Relaxed structures: amorphous Ta34Al30Mg19Si17 oxide

A learned potential made each cell by melting and quenching, and set its density. DFT then relaxed only the atoms.

A cell of the glass (Al8Mg5O52Si5Ta10), relaxed in r2SCAN:
80
Lattice="10.245 0 0 0 10.245 0 0 0 10.245" pbc="T T T"
O 4.231 0.358 0.323
O 9.393 9.624 0.448
O 3.097 5.663 0.496
O 2.354 8.292 0.513
O 5.008 8.007 1.259
O 9.365 4.622 1.442
O 5.884 5.365 1.47
Ta 3.509 9.346 1.493
O 1.583 3.156 1.96
Si 9.269 9.554 2.083
Mg 2.385 4.94 2.158
O 2.347 0.427 2.408
O 7.797 9.025 2.459
O 9.705 0.83 2.58
Al 6.142 8.529 2.564
O 0.208 8.593 2.658
O 5.816 2.502 2.8
Ta 1.123 1.722 2.936
Ta 5.524 4.33 2.987
Al 9.762 5.145 3.036
O 1.03 6.139 3.033
O 5.027 9.898 2.966
O 3.797 4.618 3.368
O 2.778 8.115 3.487
Si 1.151 7.686 3.614
O 8.636 6.273 3.737
Al 5.528 1.139 3.882
O 5.672 7.349 3.873
O 9.953 3.693 4.013
O 6.388 4.823 4.583
Al 4.176 7.988 4.668
O 1.519 2.113 4.758
O 6.944 0.637 4.879
Ta 7.353 6.486 5.021
O 4.601 1.851 5.194
O 0.617 7.873 5.151
Si 0.668 3.443 5.303
O 1.544 4.726 5.611
O 7.415 8.337 5.594
O 4.955 9.26 5.648
Si 6.527 9.647 5.892
O 9.666 0.179 6.088
O 3.501 7.095 6.07
Mg 8.153 1.644 6.407
Al 5.286 2.983 6.363
Al 2.919 5.422 6.413
O 2.273 9.642 6.35
O 4.23 4.325 6.544
O 9.989 2.885 6.56
O 8.016 5.927 6.593
Mg 3.429 0.96 6.653
Ta 0.495 9.088 6.682
O 6.919 3.126 6.988
O 6.873 0.046 7.362
Al 3.36 8.381 7.456
O 2.187 2.324 7.7
O 4.697 2.035 7.836
O 1.675 7.901 8.043
O 9.183 8.386 7.989
O 2.394 5.283 8.147
O 4.199 9.793 8.072
Ta 0.443 2.046 8.199
Mg 3.641 3.694 8.383
Mg 8.436 6.509 8.39
O 0.558 0.168 8.47
O 8.71 1.498 8.457
Al 6.834 3.577 8.73
O 4.006 7.228 8.857
Ta 8.611 9.916 9.002
Ta 5.47 0.635 9.074
O 5.375 4.641 9.106
O 8.282 4.546 9.205
Ta 2.041 6.618 9.468
O 6.848 6.961 9.465
O 6.394 2.168 9.685
O 0.297 3.257 9.658
O 0.176 5.953 9.683
O 6.901 9.753 9.785
Si 9.628 4.542 10.125
Ta 5.291 6.323 10.055

A cell of the glass (Al9Mg6O52Si5Ta9), relaxed in r2SCAN:
81
Lattice="10.2483 0 0 0 10.2483 0 0 0 10.2483" pbc="T T T"
O 7.343 3.636 0.326
O 4.023 3.708 0.344
O 7.154 7.646 0.252
Mg 1.531 6.608 0.391
O 8.931 1.364 0.594
O 9.494 8.873 1.226
O 5.012 8.563 1.319
Ta 0.157 0.357 1.438
Al 7.936 2.539 1.549
O 5.478 5.681 1.466
Si 4.251 4.7 1.583
Al 6.22 7.192 1.604
O 4.147 1.121 1.71
O 2.899 5.644 1.721
O 1.961 9.685 1.666
O 1.02 2.073 2.016
Ta 3.659 9.327 2.387
O 0.761 6.922 2.482
O 6.588 2.165 2.656
O 9.031 3.194 2.876
O 4.388 3.737 2.882
O 9.681 0.313 3.101
O 7.119 7.296 3.11
Mg 9.424 7.99 3.111
Si 0.372 2.933 3.23
O 1.131 4.331 3.519
Ta 2.068 6.036 3.509
O 3.297 7.849 3.477
Ta 4.766 2.007 3.569
O 4.565 10.174 3.87
Mg 7.47 3.115 4.235
Si 7.206 6.48 4.538
O 3.176 2.122 4.557
O 0.493 2.075 4.71
O 6.716 4.948 4.671
O 8.784 6.697 4.843
Al 9.618 0.555 4.929
O 9.941 9.002 4.888
O 8.097 1.383 5.018
O 3.272 5.294 4.95
O 5.744 2.24 5.237
O 1.26 6.701 5.211
Mg 4.665 8.955 5.41
O 6.115 7.235 5.617
Al 1.965 2.266 5.765
Mg 5.061 5.186 6.009
Al 6.84 1.163 6.178
Ta 10.015 7.664 6.239
Al 2.091 5.488 6.375
O 6.252 9.777 6.455
O 9.606 0.411 6.811
O 2.12 0.876 6.873
O 1.868 3.703 6.851
O 3.479 8.736 7.01
Al 6.726 8.174 7.06
O 0.385 5.927 7.26
O 3.51 6.076 7.342
O 8.399 7.747 7.255
O 0.929 8.609 7.389
O 7.59 1.94 7.684
O 5.877 4.442 7.717
Si 3.803 7.488 8.067
Ta 2.198 9.862 8.212
O 5.438 7.77 8.289
Ta 9.229 0.861 8.512
O 8.569 4.8 8.463
O 10.07 2.521 8.554
Al 1.355 3.327 8.574
Ta 7.082 3.541 8.713
Si 9.946 5.598 8.719
O 7.977 9.651 9.118
O 2.452 2.15 9.202
O 5.665 2.032 9.296
O 2.776 7.747 9.299
O 3.832 10.218 9.334
O 0.62 0.026 9.412
O 0.962 4.825 9.461
O 9.862 6.937 9.648
Mg 5.882 9.081 9.756
Al 8.695 8.24 10.04
Ta 4.056 1.839 10.132

A cell of the glass (Al8Mg5O52Si5Ta10), relaxed in r2SCAN:
80
Lattice="10.245 0 0 0 10.245 0 0 0 10.245" pbc="T T T"
Al 3.958 8.117 0.023
O 5.076 9.481 0.01
O 2.84 1.431 0.115
O 7.315 7.274 0.058
O 8.814 9.937 0.139
O 6.201 4.614 0.283
O 0.816 8.551 0.401
O 8.193 2.29 0.509
O 4.711 6.561 0.479
O 5.509 1.82 0.747
Ta 4.064 0.667 1.144
O 3.071 8.952 1.348
Al 9.727 5.166 1.423
Al 8.635 0.894 1.504
Ta 6.423 6.21 1.563
O 0.258 3.672 1.81
O 0.614 6.364 1.962
O 7.274 0.134 2.239
Ta 1.389 8.009 2.176
O 8.172 5.46 2.375
O 6.653 7.829 2.537
O 3.616 1.655 2.729
O 9.732 1.363 2.843
O 5.519 5.508 3.075
Si 0.052 2.886 3.178
O 0.26 8.987 3.157
Si 6.626 9.308 3.202
O 4.998 9.594 3.274
O 2.734 7.431 3.539
O 1.468 2.477 3.954
Si 3.125 2.526 3.992
O 3.68 4.046 4.032
O 9.298 3.663 4.177
Al 8.435 5.183 4.188
Mg 0.596 0.285 4.294
Ta 3.821 8.646 4.447
O 2.476 9.963 4.484
O 7.176 9.327 4.713
Ta 4.909 5.234 4.902
O 9.504 6.348 4.973
O 4.958 7.176 5.218
O 6.986 5.261 5.257
O 3.684 1.879 5.377
O 6.281 1.168 5.995
Al 2.855 0.473 6.185
O 3.315 5.562 6.213
O 9.181 8.909 6.167
O 1.085 0.791 6.259
O 5.404 3.87 6.276
O 3.978 9.281 6.305
Ta 7.578 10.062 6.457
Ta 9.843 7.197 6.566
O 1.435 7.667 6.627
Ta 5.108 2.155 7.15
Al 6.901 5.031 7.121
O 8.88 1.083 7.151
Mg 5.077 7.859 7.281
O 8.295 6.175 7.498
Si 0.217 1.182 7.577
O 0.581 5.553 7.617
Ta 2.374 6.213 7.64
O 3.47 1.365 7.69
O 6.746 8.987 7.718
O 5.634 5.986 7.972
O 0.643 2.616 8.21
O 7.595 3.767 8.208
Mg 9.628 4.118 8.419
O 6.343 1.382 8.505
O 3.418 7.602 8.622
O 0.57 0.044 8.68
O 9.499 7.997 8.691
O 4.87 3.379 8.766
Mg 2.605 2.789 8.952
O 2.958 4.944 9.024
Al 8.499 6.629 9.219
Al 4.784 5.183 9.353
Si 10.074 9.222 9.614
Ta 6.682 2.797 9.787
Mg 6.946 9.245 9.79
O 9.314 5.298 9.989

A cell of the glass (Al9Mg5O51Si5Ta9), relaxed in r2SCAN:
79
Lattice="10.1759 0 0 0 10.1759 0 0 0 10.1759" pbc="T T T"
O 6.072 2.604 0.08
Mg 0.32 6.516 0.618
O 0.361 4.544 0.695
O 3.398 8.072 0.675
Al 6.001 4.538 0.91
O 0.832 0.069 1.143
O 4.261 4.383 1.13
O 8.021 10.159 1.065
O 3.957 0.955 1.403
O 5.977 6.413 1.361
Ta 2.462 4.405 1.455
O 9.593 7.902 1.527
O 1.613 2.57 1.57
Al 9.946 2.891 1.647
O 1.946 6.343 1.734
Ta 9.535 9.628 2.09
Ta 2.37 0.727 2.237
Si 2.917 7.622 2.18
O 6.918 3.999 2.297
O 2.282 8.969 2.815
O 9.766 1.444 2.899
O 9.517 3.92 3.045
O 4.078 7.018 3.113
O 2.655 4.341 3.341
Ta 6.012 6.742 3.25
O 8.018 6.358 3.394
O 6.254 8.52 3.706
Ta 7.879 4.42 3.831
O 2.735 1.308 3.907
O 9.337 9.007 3.962
O 6.019 5.248 4.502
Mg 9.674 6.97 4.505
Al 9.767 2.227 4.56
O 1.226 6.123 4.795
O 8.023 2.774 4.896
O 0.869 3.288 5.194
Ta 2.196 4.609 5.167
Al 5.898 9.346 5.232
O 5.317 0.832 5.33
Al 3.687 1.569 5.388
Si 9.14 9.575 5.509
O 8.876 5.303 5.565
O 9.76 0.849 5.666
O 3.756 3.304 5.651
O 7.543 9.72 5.869
O 4.98 8.195 6.128
Mg 7.011 1.577 6.157
Mg 5.235 4.429 6.241
O 3.63 5.811 6.267
O 9.824 8.283 6.273
O 2.722 0.785 6.56
Si 9.474 5.037 7.007
Si 4.547 6.934 7.003
O 6.487 3.187 7.339
O 5.923 6.043 7.342
O 0.874 4.835 7.404
O 8.989 3.763 7.908
O 8.903 6.329 7.947
Al 9.996 7.855 7.976
Si 2.56 0.924 8.123
O 7.485 1.055 8.369
O 1.265 1.949 8.461
Al 7.183 6.251 8.52
O 4.005 7.404 8.475
O 3.837 1.617 8.815
O 9.183 9.128 8.785
O 2.196 9.683 8.766
Ta 7.44 2.928 8.93
Ta 0.713 3.597 9.033
O 1.046 7.251 9.082
Al 2.577 8.106 9.243
O 6.973 7.794 9.281
Ta 7.562 9.664 9.487
O 2.367 4.222 9.562
O 7.034 4.847 9.601
O 5.645 9.85 9.886
Al 4.871 1.251 10.114
O 9.192 2.661 10.14
Mg 5.212 7.868 10.174

A cell of the glass (Al8Mg6O51Si4Ta10), relaxed in r2SCAN:
79
Lattice="10.1725 0 0 0 10.1725 0 0 0 10.1725" pbc="T T T"
O 7.928 5.711 0.216
O 0.169 8.859 0.33
O 7.694 0.426 0.362
Ta 5.979 5.575 0.468
O 0.329 5.154 0.593
Si 6.224 0.51 1.004
O 2.292 7.591 0.978
O 4.157 5.251 1.115
Mg 4.851 3.073 1.218
O 1.304 2.725 1.269
O 6.236 7.053 1.597
O 5.48 9.439 1.637
Si 1.115 8.57 1.659
O 1.728 10.075 1.911
Al 3.18 6.415 2.01
O 6.287 1.729 2.134
O 9.009 3.032 2.265
Ta 0.478 4.294 2.261
O 6.398 4.341 2.279
O 3.741 2.111 2.5
Ta 1.975 1.619 2.642
O 2.07 5.342 2.942
O 0.557 7.92 2.962
Ta 7.402 3.05 3.103
Ta 6.147 8.195 3.103
O 7.646 9.314 3.208
O 4.102 7.233 3.288
O 9.543 5.356 3.362
O 1.225 3.029 3.766
Mg 4.518 1.12 4.188
O 6.929 6.839 4.171
O 2.537 0.735 4.43
Mg 0.959 6.715 4.418
O 5.043 9.362 4.408
Mg 2.734 4.096 4.511
Al 8.259 5.779 4.51
O 7.321 1.541 4.641
Al 8.194 10.096 4.632
O 9.934 0.22 4.676
O 7.656 4.065 4.78
Al 3.859 8.1 4.788
O 4.264 2.926 5.142
O 2.206 8.392 5.201
O 9.413 6.761 5.499
Ta 1.275 10.069 5.652
O 1.99 5.408 5.782
Al 7.532 2.626 6.095
O 7.932 9.063 6.073
O 4.579 7.3 6.207
O 9.289 2.721 6.392
Si 4.59 3.009 6.745
O 1.436 1.383 6.874
O 6.155 3.406 6.971
O 0.519 8.91 7.064
Ta 9.17 7.665 7.166
Si 2.334 5.12 7.335
O 7.373 1.314 7.438
O 4.266 1.576 7.434
O 3.642 4.16 7.407
Al 7.218 9.797 7.505
Ta 0.181 2.475 7.841
O 8.195 6.117 7.751
Ta 4.405 7.623 7.981
O 5.605 9.279 7.961
O 1.103 4.256 8.065
O 2.763 6.505 8.158
O 0.181 6.856 8.531
Al 4.447 0.331 8.604
O 8.335 8.913 8.553
O 3.272 9.112 8.661
Mg 6.949 2.656 8.81
O 8.842 3.518 8.866
O 9.962 1.09 9.016
O 5.489 6.572 9.044
Ta 9.275 5.33 9.229
Mg 1.615 8.008 9.182
Al 9.126 9.925 9.798
O 5.949 3.791 9.95
O 5.208 1.124 10.003

A cell of the glass (Al9Mg5O51Si5Ta9), relaxed in r2SCAN:
79
Lattice="10.1759 0 0 0 10.1759 0 0 0 10.1759" pbc="T T T"
O 3.514 0.57 0.003
Ta 0.68 5.194 0.281
O 4.42 8.009 0.298
O 7.041 7.334 0.528
Al 7.564 9.023 0.695
O 7.113 4.77 1.134
O 10.025 3.769 1.348
O 2.152 5.38 1.277
O 1.734 1.916 1.396
Ta 5.329 3.803 1.442
O 9.71 6.455 1.374
Al 2.684 0.435 1.592
O 4.698 5.712 1.754
Al 5.493 7.474 1.75
O 8.901 9.16 1.781
O 6.196 9.344 1.785
O 1.519 9.355 1.799
O 6.141 2.165 2.009
Si 0.578 2.659 2.267
O 3.854 3.335 2.614
Al 3.142 6.261 2.591
Ta 0.255 8.208 2.615
Al 5.718 0.618 2.699
Ta 8.22 5.784 2.692
O 3.972 0.316 2.805
O 9.66 1.853 3.126
O 6.628 6.696 3.149
O 1.636 7.086 3.095
O 4.146 7.72 3.079
Mg 8.507 0.314 3.224
O 1.367 3.41 3.558
O 8.423 4.404 3.82
O 9.194 7.012 3.78
Si 2.962 3.623 3.894
Al 3.585 9.178 3.997
O 6.74 0.445 4.188
O 3.142 5.238 4.186
O 9.882 9.411 4.166
Mg 9.64 3.166 4.746
O 2.26 9.874 4.755
Mg 5.719 7.228 4.852
O 3.495 2.769 5.132
O 4.802 8.953 5.218
Al 0.764 0.122 5.34
Mg 9.028 7.996 5.469
O 0.564 1.838 5.836
O 7.156 8.222 5.794
Al 2.948 5.762 5.912
Ta 6.255 9.907 6.059
O 4.714 6.074 6.249
O 1.988 7.142 6.264
O 5.139 1.278 6.42
Si 4.125 2.478 6.604
O 2.024 4.417 6.579
O 7.224 5.212 6.644
O 0.107 9.307 6.684
O 9.538 3.979 6.797
O 7.926 0.418 6.855
O 9.507 6.665 6.873
O 4.986 3.725 7.159
Si 5.686 5.178 7.248
Si 8.722 5.315 7.323
Ta 1.039 3.013 7.38
O 2.88 2.146 7.65
Ta 0.964 7.742 7.739
O 5.471 9.341 7.943
Ta 9.12 0.082 8.298
O 2.499 8.744 8.357
O 0.113 1.517 8.467
O 5.822 5.686 8.752
O 8.632 5.312 8.963
O 1.125 6.382 9.015
O 9.843 8.64 8.987
O 1.283 3.725 9.201
Ta 4.095 9.216 9.173
O 7.815 0.053 9.634
Mg 2.841 2.463 9.742
Al 7.164 5.811 9.839
O 4.53 3.36 10.092
